Relaxed surfaces of FeCo2 (I4/mmm)

Miller indices refer to the conventional cell with roughly a = 2.8 Å, c = 8.5 Å. A slab's termination, or an adsorbate's site, needn't be the most stable one. Unless it was free, the lattice is the bulk crystal's, which may come from another functional.

A (103) slab (8 Co and 4 Fe atoms, net moment 25.5 μB), relaxed in RPBE:
12
Lattice="2.8558 0 0 -1.4279 6.07 0 0 0 20.2456" pbc="T T F"
Fe 1.428 2.029 7.04
Co 1.428 6.063 7.141
Co 0 4.041 7.194
Fe 1.428 0.021 9.073
Co 0 2.026 9.066
Co 1.428 4.061 9.142
Co 0 0.041 11.104
Co 1.428 2.076 11.18
Fe 0 4.081 11.173
Co 1.428 0.061 13.052
Co 1.428 4.109 13.105
Fe 0 2.073 13.205

A (103) slab with H2O added as an adsorbate (16 Co, 8 Fe, 2 H and 1 O atoms, net moment 50.7 μB), relaxed in RPBE with the first 12 atoms held:
27
Lattice="5.7116 0 0 -1.4279 6.07 0 0 0 20.2456" pbc="T T F"
Fe 1.428 2.029 5.79
Fe 4.284 2.029 5.79
Co 0 4.041 5.944
Co 2.856 4.041 5.944
Co 1.428 6.063 5.891
Co 4.284 6.063 5.891
Fe 1.428 0.021 7.823
Fe 4.284 0.021 7.823
Co 0 2.026 7.816
Co 2.856 2.026 7.816
Co 1.428 4.061 7.892
Co 4.284 4.061 7.892
Co 0 0.052 9.846
Co 2.855 0.056 9.838
Co 1.408 2.084 9.94
Co 4.303 2.082 9.939
Fe 0.001 4.085 9.926
Fe 2.855 4.084 9.912
Co 1.436 0.075 11.782
Co 4.275 0.08 11.78
Co 1.441 4.133 11.848
Co 4.27 4.142 11.847
Fe 2.857 2.094 11.916
Fe -0.004 2.099 12.093
O 0.047 1.894 14.434
H -0.006 0.919 14.464
H 0.987 2.087 14.609

A (103) slab with H2O added as an adsorbate (16 Co, 8 Fe, 2 H and 1 O atoms, net moment 50.7 μB), relaxed in RPBE with the first 12 atoms held:
27
Lattice="5.7116 0 0 -1.4279 6.07 0 0 0 20.2456" pbc="T T F"
Fe 1.428 2.029 5.79
Fe 4.284 2.029 5.79
Co 0 4.041 5.944
Co 2.856 4.041 5.944
Co 1.428 6.063 5.891
Co 4.284 6.063 5.891
Fe 1.428 0.021 7.823
Fe 4.284 0.021 7.823
Co 0 2.026 7.816
Co 2.856 2.026 7.816
Co 1.428 4.061 7.892
Co 4.284 4.061 7.892
Co 0.002 0.046 9.834
Co 2.854 0.039 9.85
Co 1.43 2.092 9.929
Co 4.282 2.089 9.917
Fe 0.008 4.088 9.934
Fe 2.848 4.091 9.933
Co 1.405 0.089 11.78
Co 4.307 0.084 11.779
Fe -0.016 2.074 11.943
Fe 2.872 2.065 11.938
Co 1.43 4.125 11.938
Co 4.282 4.125 11.851
O 1.43 4.233 14.337
H 0.631 4.787 14.42
H 2.165 4.874 14.394

A (103) slab with NH3 added as an adsorbate (16 Co, 8 Fe, 3 H and 1 N atoms, net moment 50.6 μB), relaxed in RPBE with the first 12 atoms held:
28
Lattice="5.7116 0 0 -1.4279 6.07 0 0 0 20.2456" pbc="T T F"
Fe 1.428 2.029 5.79
Fe 4.284 2.029 5.79
Co 0 4.041 5.944
Co 2.856 4.041 5.944
Co 1.428 6.063 5.891
Co 4.284 6.063 5.891
Fe 1.428 0.021 7.823
Fe 4.284 0.021 7.823
Co 0 2.026 7.816
Co 2.856 2.026 7.816
Co 1.428 4.061 7.892
Co 4.284 4.061 7.892
Co 0.001 0.053 9.849
Co 2.856 0.055 9.843
Co 1.405 2.082 9.937
Co 4.308 2.08 9.937
Fe 0.001 4.082 9.924
Fe 2.856 4.081 9.906
Co 1.436 0.075 11.791
Co 4.278 0.083 11.789
Co 1.447 4.14 11.84
Co 4.266 4.141 11.84
Fe 2.855 2.096 11.902
Fe 0.001 2.101 12.129
N 0.004 2.107 14.323
H 0.734 1.481 14.671
H 4.815 1.787 14.683
H 0.184 3.049 14.677

A (103) slab with NH3 added as an adsorbate (16 Co, 8 Fe, 3 H and 1 N atoms, net moment 50.6 μB), relaxed in RPBE with the first 12 atoms held:
28
Lattice="5.7116 0 0 -1.4279 6.07 0 0 0 20.2456" pbc="T T F"
Fe 1.428 2.029 5.79
Fe 4.284 2.029 5.79
Co 0 4.041 5.944
Co 2.856 4.041 5.944
Co 1.428 6.063 5.891
Co 4.284 6.063 5.891
Fe 1.428 0.021 7.823
Fe 4.284 0.021 7.823
Co 0 2.026 7.816
Co 2.856 2.026 7.816
Co 1.428 4.061 7.892
Co 4.284 4.061 7.892
Co 0.004 0.043 9.838
Co 2.853 0.033 9.853
Co 1.431 2.096 9.921
Co 4.281 2.09 9.905
Fe 0.012 4.089 9.938
Fe 2.844 4.094 9.936
Co 1.405 0.083 11.786
Co 4.308 0.079 11.784
Co 4.282 4.113 11.849
Fe -0.019 2.064 11.923
Fe 2.877 2.057 11.915
Co 1.429 4.12 11.996
N 1.42 4.19 14.164
H 1.669 5.14 14.448
H 0.49 3.978 14.535
H 2.093 3.543 14.582

A (103) slab (16 Co and 8 Fe atoms, net moment 50.8 μB), relaxed in RPBE with the first 12 atoms held:
24
Lattice="5.7116 0 0 -1.4279 6.07 0 0 0 20.2456" pbc="T T F"
Fe 1.428 2.029 5.79
Fe 4.284 2.029 5.79
Co 0 4.041 5.944
Co 2.856 4.041 5.944
Co 1.428 6.063 5.891
Co 4.284 6.063 5.891
Fe 1.428 0.021 7.823
Fe 4.284 0.021 7.823
Co 0 2.026 7.816
Co 2.856 2.026 7.816
Co 1.428 4.061 7.892
Co 4.284 4.061 7.892
Co 2.857 0.046 9.85
Co 0.001 0.046 9.851
Co 1.427 2.081 9.926
Co 4.287 2.081 9.927
Fe 0.001 4.086 9.921
Fe 2.857 4.086 9.919
Co 1.429 0.063 11.799
Co 4.285 0.064 11.798
Co 1.43 4.109 11.851
Co 4.284 4.11 11.852
Fe 0.002 2.074 11.954
Fe 2.857 2.073 11.951
